Relaxed point defects in PdSiSe (Pca21)

Each is one defect in a periodic cell, named by the atoms that it adds and removes. Nearby atoms may have rearranged, and its site needn't be the most stable one. Unless it was free, the lattice is the bulk crystal's, which may come from another functional.

One interstitial H atom (HPd16Se16Si16, charge +1), loosely relaxed in r2SCAN:
49
Lattice="-5.9595 -6.0994 5.898 5.9595 -6.0994 5.898 -5.9595 6.0994 5.898" pbc="T T T"
Pd -0.134 -1.438 2.956
Si -2.372 -0.772 3.62
Se -2.39 -3.912 5.232
Se 0.634 -2.238 5.243
Se -2.36 2.212 5.24
Se 3.609 -3.892 5.265
Pd 0.041 -4.702 5.881
Pd -2.941 -1.423 5.875
Pd -5.896 1.415 5.883
Pd -5.94 -4.692 6.043
Si -0.708 -0.785 6.51
Si -3.655 -5.344 6.625
Si 2.271 -5.347 6.569
Si -3.678 0.746 6.564
Si -6.682 5.307 6.628
Se -3.682 -8.314 8.198
Se 2.28 -8.314 8.181
Se -6.67 -3.908 8.245
Se -0.711 -3.918 8.196
Se -3.69 -2.222 8.19
Se -6.644 2.192 8.204
Pd -0.137 -1.464 8.748
Pd -0.127 -7.513 8.836
Pd 2.835 -4.706 8.834
Pd -6.087 -1.419 8.832
Pd -3.111 1.39 8.834
Pd -3.101 -4.692 8.851
Si -2.355 -6.864 9.517
Si -5.322 -5.378 9.532
Si 0.618 -5.353 9.524
Si -8.306 -0.761 9.518
Si -2.366 -0.78 9.5
Si -5.335 0.738 9.525
Se -2.332 -3.876 11.138
Se -5.332 -2.216 11.14
Se 0.607 -2.182 11.131
Se 0.622 -8.329 11.151
Pd -2.909 -7.523 11.775
Pd -5.901 -4.701 11.767
Pd -8.902 -1.407 11.781
Pd -2.926 -1.411 11.777
Si -3.642 -5.353 12.395
Si -0.676 -6.858 12.459
Si -6.658 -0.766 12.467
Se -3.666 -8.328 14.092
Se -6.72 -3.85 14.063
Pd -3.074 -4.691 14.667
Si -5.272 -5.409 14.893
H -5.567 -5.483 16.47

One interstitial H atom (HPd16Se16Si16, charge -1), loosely relaxed in r2SCAN:
49
Lattice="-5.9595 -6.0994 5.898 5.9595 -6.0994 5.898 -5.9595 6.0994 5.898" pbc="T T T"
Pd -0.096 -1.397 2.919
Si -2.322 -0.742 3.6
Se -2.293 -3.887 5.223
Se 3.661 -3.878 5.225
Se -5.268 -2.215 5.244
Se 0.691 -2.172 5.221
Se -2.312 2.186 5.218
Pd 0.121 -4.653 5.845
Pd -5.836 -4.682 5.874
Pd -2.873 -1.403 5.873
Pd -5.868 1.407 5.863
Si -3.58 -5.407 6.517
Si 2.324 -5.332 6.538
Si -3.637 0.757 6.549
Si -6.593 -0.762 6.562
Si -0.637 -0.731 6.555
Si -0.814 -6.73 6.65
H -1.925 -5.75 7.366
Se -3.637 -8.293 8.167
Se 2.316 -8.289 8.179
Se -6.621 -3.883 8.183
Se -0.609 -3.799 8.177
Se -3.631 -2.218 8.193
Se -6.61 2.214 8.176
Pd -0.082 -7.506 8.842
Pd -3.091 -4.712 8.817
Pd 2.884 -4.679 8.808
Pd -6.044 -1.404 8.823
Pd -0.071 -1.377 8.818
Pd -3.076 1.415 8.815
Si -2.304 -6.871 9.52
Si -5.303 -5.328 9.504
Si 0.643 -5.321 9.482
Si -2.315 -0.752 9.501
Si -8.262 -0.733 9.501
Si -5.3 0.754 9.503
Se -2.306 -3.878 11.119
Se 0.616 -2.227 11.115
Se -5.339 -2.153 11.169
Pd -8.885 -1.481 11.682
Pd -2.869 -7.498 11.77
Pd -5.853 -4.661 11.763
Pd -2.899 -1.402 11.759
Si -3.625 -5.32 12.445
Si -0.661 -0.749 12.448
Se -3.623 -8.276 14.078
Se -6.629 -3.856 14.081
Pd -3.058 -4.667 14.7
Si -5.293 -5.311 15.394
